Relaxed structures from a DFT study of an O vacancy near the interface of SiO2 on the polar faces of 4H-SiC

They can include metastable forms and reference structures, such as a clean host or a free molecule. Learned potentials proposed many of the starting structures, and made any amorphous part.

A periodic cell (C91H8O62Si120, charge +1, net moment 1 μB), relaxed in HSE06:
281
Lattice="11.0972 0 0 -0.4268 11.089 0 -0.8096 0.6209 25.9901" pbc="T T T"
C 4.067 4.626 0.53
C 3.169 7.611 0.641
C 4.942 1.627 0.658
C 0.97 5.288 0.735
C 6.159 6.853 0.717
C 8.275 9.025 0.705
C 10.856 0.106 0.776
C 7.969 1.033 0.752
C 1.894 2.371 0.772
C 10.018 3.043 0.806
C 7.037 3.88 0.795
C 9.182 6.056 0.825
C 0.184 8.279 0.815
C 5.31 9.806 0.789
C 2.324 10.55 0.766
Si 2.752 5.84 1.189
Si 3.633 2.887 1.251
Si 5.743 5.12 1.315
Si 4.877 8.076 1.345
Si 7.037 10.316 1.29
Si 1.466 0.651 1.392
Si 6.603 2.165 1.368
Si 0.612 3.567 1.401
Si 8.739 4.309 1.412
Si -0.225 6.574 1.449
Si 7.856 7.314 1.362
Si 1.896 8.808 1.355
Si 9.984 9.491 1.387
Si 4.04 11.033 1.37
Si 9.637 1.354 1.517
C 2.751 5.83 3.135
C 6.597 2.138 3.25
C 3.624 2.885 3.173
C 5.731 5.099 3.209
C 7.877 7.309 3.242
C 4.878 8.06 3.225
C 1.906 8.793 3.24
C 7.036 10.299 3.203
C 4.037 11.024 3.248
C 1.471 0.655 3.269
C 9.606 1.375 3.347
C 0.622 3.596 3.275
C 8.738 4.343 3.279
C -0.221 6.559 3.3
C 10 9.51 3.266
Si 2.344 4.112 3.831
Si 4.449 6.329 3.831
Si 6.592 8.559 3.844
Si 6.172 0.415 3.87
Si 3.187 1.165 3.864
Si 0.214 1.881 3.932
Si 8.301 2.619 3.903
Si 5.312 3.373 3.853
Si 10.448 4.831 3.902
Si 7.441 5.583 3.865
Si 1.498 7.06 3.858
Si 9.583 7.793 3.896
Si 3.607 9.295 3.871
Si 0.619 10.014 3.887
Si 8.728 10.737 3.909
C 2.344 4.11 5.739
C 4.453 6.329 5.732
C 6.59 8.551 5.741
C 6.17 0.401 5.76
C 3.183 1.157 5.765
C 0.202 1.881 5.804
C 8.298 2.615 5.781
C 5.313 3.364 5.75
C 10.445 4.835 5.779
C 7.444 5.581 5.754
C 1.494 7.06 5.751
C 9.586 7.794 5.776
C 3.606 9.29 5.763
C 0.62 10.015 5.78
C 8.724 10.739 5.787
Si 1.481 0.653 6.41
Si 9.58 1.379 6.394
Si 6.586 2.121 6.382
Si 3.613 2.877 6.389
Si 0.641 3.612 6.386
Si 8.73 4.345 6.378
Si 5.73 5.096 6.36
Si 2.762 5.829 6.382
Si -0.215 6.565 6.374
Si 7.865 7.314 6.365
Si 4.883 8.053 6.371
Si 1.906 8.784 6.391
Si 10.011 9.517 6.405
Si 7.015 10.262 6.4
Si 4.036 11.011 6.393
C 5.726 5.096 8.241
C -0.212 6.568 8.25
C 7.862 7.319 8.24
C 1.477 0.654 8.301
C 9.577 1.373 8.268
C 6.581 2.109 8.264
C 3.611 2.869 8.287
C 0.643 3.61 8.263
C 8.733 4.339 8.257
C 2.757 5.826 8.278
C 4.884 8.052 8.265
C 1.903 8.784 8.282
C 10.011 9.521 8.29
C 7.015 10.265 8.291
C 4.032 11.006 8.29
Si 6.992 3.841 8.832
Si 9.162 6.098 8.822
Si 7.875 0.901 8.921
Si 4.881 1.637 8.938
Si 1.908 2.384 8.928
Si 10.042 3.084 8.859
Si 4.032 4.593 8.909
Si 1.05 5.328 8.907
Si 6.162 6.817 8.879
Si 3.184 7.552 8.908
Si 0.196 8.287 8.906
Si 8.296 9.032 8.907
Si 5.309 9.772 8.919
Si 2.33 10.508 8.919
Si -0.666 11.249 8.919
C 10.054 3.065 10.726
C 6.983 3.83 10.681
C 9.161 6.099 10.67
C 7.877 0.903 10.837
C 1.903 2.391 10.836
C 4.034 4.592 10.814
C 1.045 5.321 10.814
C 6.16 6.816 10.772
C 3.183 7.552 10.811
C 0.189 8.279 10.801
C 8.294 9.03 10.805
C 5.31 9.774 10.823
C 2.324 10.509 10.811
C -0.671 11.252 10.818
C 4.878 1.636 10.866
Si 8.732 4.331 11.087
Si 1.469 0.658 11.418
Si 6.603 2.149 11.444
Si 5.768 5.077 11.366
Si 2.755 5.825 11.431
Si -0.26 6.54 11.389
Si 7.878 7.278 11.369
Si 4.891 8.049 11.434
Si 1.893 8.783 11.421
Si 10.008 9.523 11.415
Si 7.02 10.262 11.449
Si 9.582 1.395 11.477
Si 3.596 2.886 11.489
Si 0.605 3.604 11.465
Si 4.021 10.986 11.474
C 8.739 4.306 12.812
C 5.809 5.067 13.246
C 1.47 0.66 13.283
C 2.77 5.84 13.33
C -0.286 6.504 13.289
C 7.894 7.243 13.258
C 1.876 8.78 13.304
C 10.011 9.527 13.301
C 6.616 2.162 13.379
C 3.575 2.906 13.45
C 0.568 3.611 13.442
C 4.899 8.045 13.36
C 7.013 10.252 13.353
C 4.018 10.97 13.4
C 9.57 1.407 13.486
Si 10.189 4.772 13.841
Si 7.632 5.415 13.767
Si 4.532 6.295 13.848
Si 9.59 7.771 13.832
Si 8.351 2.856 13.879
Si 5.335 3.399 13.923
Si 1.418 7.049 13.884
Si 6.635 8.483 13.919
Si 0.618 10.025 13.9
Si 6.163 0.417 13.959
Si 3.161 1.135 13.96
Si 0.217 1.855 14.008
Si 3.558 9.21 14.021
Si 8.716 10.709 14.007
Si 2.264 4.188 14.053
C 8.706 4.395 15.121
H 1.278 7.097 15.337
O 4.739 6.205 15.48
O 9.507 7.814 15.471
O 6.046 0.469 15.585
O 2.968 1.028 15.6
O 5.456 3.633 15.562
O 6.904 8.43 15.559
O 0.683 10.204 15.551
O 8.684 10.326 15.649
O 0.426 1.65 15.675
O 2.131 4.509 15.696
O 3.368 8.982 15.658
Si 8.392 8.785 16.13
Si 1.542 0.545 16.213
H 8.675 4.44 16.203
Si 5.204 4.976 16.402
Si 6.345 0.805 17.11
Si 2.501 5.228 17.11
O 2.47 6.846 17.123
Si 3.139 8.327 17.13
O 7.698 1.682 17.186
H -0.532 1.813 17.171
O 6.452 5.39 17.357
O 4.02 4.765 17.477
O 8.508 8.392 17.692
O 1.63 0.461 17.82
O 5.179 1.697 17.802
O 4.616 8.24 17.808
O 6.131 10.473 17.872
O 10.202 1.702 18.064
O 2.23 9.23 18.131
Si 8.698 2.119 18.36
O 1.618 4.676 18.355
O 8.601 3.763 18.48
Si 5.497 9.243 18.7
Si 6.296 5.259 18.955
Si 1.509 10.425 18.961
Si 8.108 7.844 19.132
Si 4.873 2.489 19.179
Si 9.327 5.013 19.181
O 3.325 2.904 19.264
O 7.931 6.081 19.301
O 5.921 3.75 19.403
O 6.638 8.349 19.439
O 0.111 9.95 19.632
O 8.198 1.464 19.746
Si 2.082 3.826 19.67
H 5.45 6.181 19.692
O 4.636 9.823 19.891
O 0.781 2.992 20.169
O 9.232 8.255 20.174
O 2.44 11.002 20.185
O 5.082 1.414 20.353
O 9.835 4.615 20.645
Si -0.983 9.526 20.74
Si 4 11.055 20.681
O 2.544 4.76 20.925
O 9.089 10.719 21.111
Si 8.723 1.045 21.221
Si -0.322 3.417 21.288
O 9.809 2.188 21.648
O 1.006 6.647 21.784
O -0.252 8.962 22.056
O 7.418 0.947 22.19
Si 1.695 5.247 22.223
O 4.508 10.839 22.197
O 0.52 4.12 22.487
Si 0.176 7.598 22.795
Si 5.667 11.592 23.068
O 9.944 6.763 23.228
O 2.532 5.546 23.562
O 5.305 1.648 23.859
O 8.831 4.436 24.118
O 1.131 7.906 24.058
O 4.063 3.7 24.228
O 9.762 2.028 24.325
O 5.088 5.979 24.336
O 3.93 8.16 24.286
O 6.669 8.249 24.298
O 2.372 10.087 24.34
O 8.715 10.38 24.346
O 6.173 10.649 24.256
O 0.01 11.258 24.344
O 2.68 1.537 24.36
Si 9.572 5.854 24.509
Si 3.685 5.177 24.649
Si 4.102 2.207 24.767
Si 5.32 7.506 24.845
Si 2.437 8.541 24.785
Si 7.315 9.677 24.842
Si 1.512 11.306 24.916
Si 9.641 11.628 24.907
Si 8.805 3.106 25.079
O -0.108 5.663 25.312
O 7.469 2.114 25.367
O 8.526 6.732 25.378
H 1.004 3.001 25.668
H 6.262 4.491 25.691
H -0.646 8.854 25.711
H 4.472 10.436 25.686

A periodic cell (C91H8O62Si120), relaxed in HSE06:
281
Lattice="11.0972 0 0 -0.4268 11.089 0 -0.8096 0.6209 25.9901" pbc="T T T"
C 4.059 4.633 0.51
C 3.168 7.623 0.637
C 7.968 1.047 0.742
C 4.94 1.633 0.654
C 0.971 5.299 0.733
C 6.156 6.861 0.71
C 8.275 9.031 0.707
C 10.854 0.112 0.778
C 1.89 2.378 0.773
C 10.018 3.05 0.803
C 7.035 3.889 0.788
C 9.186 6.067 0.815
C 0.185 8.288 0.817
C 5.31 9.815 0.789
C 2.321 10.56 0.773
Si 3.631 2.895 1.241
Si 2.753 5.85 1.181
Si 5.737 5.126 1.3
Si 4.878 8.084 1.34
Si 7.038 10.325 1.281
Si 1.462 0.659 1.394
Si 6.601 2.174 1.361
Si 0.61 3.577 1.397
Si 8.74 4.318 1.401
Si -0.224 6.582 1.447
Si 7.855 7.32 1.355
Si 1.897 8.817 1.355
Si 9.983 9.498 1.386
Si 4.039 11.042 1.37
Si 9.637 1.363 1.509
C 2.755 5.838 3.131
C 6.598 2.146 3.245
C 3.625 2.892 3.169
C 5.731 5.106 3.201
C 7.879 7.315 3.238
C 4.881 8.068 3.223
C 1.909 8.8 3.241
C 7.038 10.308 3.199
C 4.04 11.031 3.248
C 1.473 0.662 3.271
C 9.607 1.382 3.342
C 0.624 3.603 3.273
C 8.739 4.352 3.271
C -0.218 6.566 3.298
C 10.003 9.516 3.267
Si 5.314 3.381 3.848
Si 2.347 4.119 3.827
Si 4.452 6.336 3.828
Si 6.596 8.566 3.84
Si 6.176 0.423 3.868
Si 3.19 1.173 3.863
Si 0.215 1.889 3.929
Si 8.303 2.627 3.897
Si 10.449 4.838 3.898
Si 7.441 5.589 3.858
Si 1.502 7.066 3.857
Si 9.585 7.798 3.893
Si 3.611 9.302 3.871
Si 0.622 10.02 3.887
Si 8.73 10.745 3.906
C 5.319 3.371 5.748
C 2.35 4.116 5.737
C 7.448 5.587 5.749
C 4.46 6.335 5.73
C 6.595 8.557 5.738
C 6.175 0.408 5.759
C 3.19 1.164 5.765
C 0.206 1.887 5.801
C 8.302 2.622 5.776
C 10.449 4.84 5.775
C 1.5 7.064 5.75
C 9.59 7.799 5.774
C 3.613 9.296 5.764
C 0.626 10.02 5.78
C 8.729 10.745 5.785
Si 1.488 0.659 6.408
Si 9.584 1.385 6.391
Si 6.591 2.127 6.382
Si 3.619 2.883 6.39
Si 0.646 3.618 6.384
Si 8.733 4.351 6.376
Si 5.735 5.102 6.362
Si 2.77 5.835 6.384
Si -0.21 6.57 6.372
Si 7.87 7.319 6.365
Si 4.891 8.059 6.373
Si 1.914 8.789 6.392
Si 10.016 9.522 6.403
Si 7.021 10.268 6.401
Si 4.043 11.017 6.395
C 5.734 5.101 8.243
C -0.204 6.571 8.247
C 7.869 7.323 8.239
C 1.486 0.659 8.297
C 9.583 1.378 8.263
C 6.589 2.114 8.264
C 3.621 2.874 8.287
C 0.652 3.615 8.26
C 8.739 4.344 8.252
C 2.768 5.831 8.279
C 4.894 8.055 8.267
C 1.915 8.787 8.281
C 10.018 9.525 8.287
C 7.021 10.269 8.292
C 4.043 11.011 8.291
Si 6.999 3.846 8.837
Si 9.17 6.102 8.823
Si 7.882 0.905 8.925
Si 4.89 1.641 8.945
Si 1.919 2.389 8.928
Si 10.048 3.091 8.854
Si 4.042 4.597 8.918
Si 1.061 5.333 8.908
Si 6.171 6.82 8.887
Si 3.196 7.555 8.916
Si 0.205 8.29 8.903
Si 8.303 9.036 8.908
Si 5.317 9.774 8.928
Si 2.34 10.512 8.92
Si -0.657 11.255 8.915
C 10.061 3.071 10.715
C 6.991 3.832 10.686
C 9.171 6.103 10.669
C 7.886 0.906 10.837
C 1.918 2.395 10.833
C 4.047 4.595 10.822
C 1.062 5.325 10.812
C 6.173 6.816 10.78
C 3.201 7.555 10.818
C 0.202 8.282 10.791
C 8.303 9.032 10.802
C 5.32 9.773 10.833
C 2.338 10.512 10.808
C -0.66 11.259 10.807
C 4.889 1.638 10.873
Si 8.741 4.336 11.091
Si 1.481 0.661 11.413
Si 5.78 5.078 11.386
Si 2.772 5.829 11.447
Si -0.246 6.542 11.387
Si 7.89 7.282 11.38
Si 1.905 8.786 11.418
Si 10.021 9.528 11.402
Si 9.593 1.403 11.471
Si 6.614 2.15 11.459
Si 3.61 2.889 11.505
Si 0.612 3.605 11.456
Si 4.909 8.046 11.462
Si 7.03 10.264 11.458
Si 4.033 10.987 11.488
C 8.749 4.312 12.813
C 1.485 0.661 13.27
C 5.827 5.066 13.264
C 2.792 5.843 13.347
C -0.268 6.505 13.279
C 7.911 7.246 13.267
C 1.889 8.781 13.291
C 10.027 9.534 13.274
C 6.63 2.162 13.391
C 0.571 3.606 13.406
C 4.927 8.038 13.399
C 7.03 10.256 13.356
C 4.032 10.97 13.412
C 9.586 1.418 13.462
C 3.591 2.909 13.469
Si 10.204 4.773 13.836
Si 7.649 5.417 13.783
Si 9.611 7.78 13.821
Si 8.366 2.861 13.882
Si 4.56 6.283 13.91
Si 1.431 7.054 13.886
Si 0.629 10.028 13.888
Si 6.181 0.416 13.988
Si 3.168 1.134 13.971
Si 0.231 1.855 13.997
Si 5.36 3.403 13.966
Si 2.25 4.186 14.037
Si 6.673 8.492 13.961
Si 3.567 9.204 14.027
Si 8.739 10.726 13.983
C 8.732 4.397 15.127
H 1.27 7.126 15.333
O 9.567 7.85 15.449
O 4.79 6.156 15.538
O 0.675 10.203 15.531
O 6.084 0.448 15.607
O 2.953 1.018 15.6
O 5.534 3.633 15.595
O 1.98 4.5 15.646
O 7 8.468 15.591
O 3.338 8.95 15.643
O 8.749 10.39 15.614
O 0.43 1.649 15.657
Si 8.5 8.858 16.148
Si 1.526 0.534 16.224
H 8.715 4.446 16.212
Si 5.182 4.918 16.513
H 10.384 1.943 17.07
Si 2.405 5.156 17.074
O 2.488 6.768 17.077
Si 3.108 8.269 17.109
Si 6.25 0.775 17.17
O 7.429 1.87 17.317
O 3.869 4.552 17.377
O 6.228 5.327 17.67
O 8.768 8.594 17.697
O 4.89 1.433 17.783
O 4.571 8.247 17.778
O 1.205 11.484 17.825
O 9.998 1.794 17.941
O 6.161 10.435 17.883
O 2.098 9.1 18.061
O 1.498 4.649 18.31
Si 8.563 2.352 18.37
O 8.611 3.989 18.492
Si 5.615 9.105 18.651
Si 1.467 10.307 18.937
Si 8.354 7.733 19.02
Si 4.508 2.234 19.146
O 6.759 8.065 19.116
O 2.945 2.639 19.251
Si 5.788 5.068 19.255
O 5.44 3.504 19.399
Si 8.584 5.289 19.504
Si 1.854 3.761 19.632
O 0.05 9.985 19.631
H 4.701 5.939 19.689
O 8.151 1.62 19.758
O 4.86 9.626 19.964
O 0.471 3.105 20.148
O 7.099 5.301 20.179
O 2.483 10.652 20.172
O 4.881 1.215 20.332
O 9.099 8.465 20.256
O 9.694 4.938 20.64
Si 4.031 10.793 20.678
Si 10.055 9.658 20.776
O 2.413 4.689 20.867
Si 8.659 1.205 21.227
O 9.169 10.96 21.178
Si -0.574 3.676 21.258
O 9.553 2.477 21.718
O 1.052 6.746 21.761
O -0.276 9.052 22.076
O 7.345 0.956 22.169
Si 1.633 5.283 22.165
O 4.519 10.686 22.22
O 0.366 4.282 22.454
Si 0.18 7.673 22.764
Si 5.632 11.544 23.048
O 9.971 6.811 23.228
O 2.518 5.503 23.506
O 5.232 1.582 23.833
O 1.134 7.951 24.048
O 8.841 4.466 24.128
O 4.107 3.705 24.234
O 9.76 2.033 24.336
O 5.066 5.998 24.319
O 3.928 8.186 24.284
O 6.668 8.256 24.3
O 6.183 10.669 24.278
O 2.633 1.586 24.382
O 2.392 10.126 24.356
O 8.719 10.378 24.355
O 0.005 11.255 24.353
Si 9.597 5.885 24.49
Si 3.667 5.179 24.608
Si 4.086 2.208 24.756
Si 5.312 7.518 24.833
Si 2.437 8.571 24.778
Si 7.316 9.682 24.841
Si 1.504 11.328 24.922
Si 9.636 11.632 24.906
Si 8.803 3.124 25.068
O -0.094 5.675 25.311
O 7.452 2.147 25.357
O 8.554 6.764 25.374
H 0.997 3.006 25.669
H 6.255 4.496 25.684
H -0.643 8.863 25.713
H 4.472 10.448 25.687
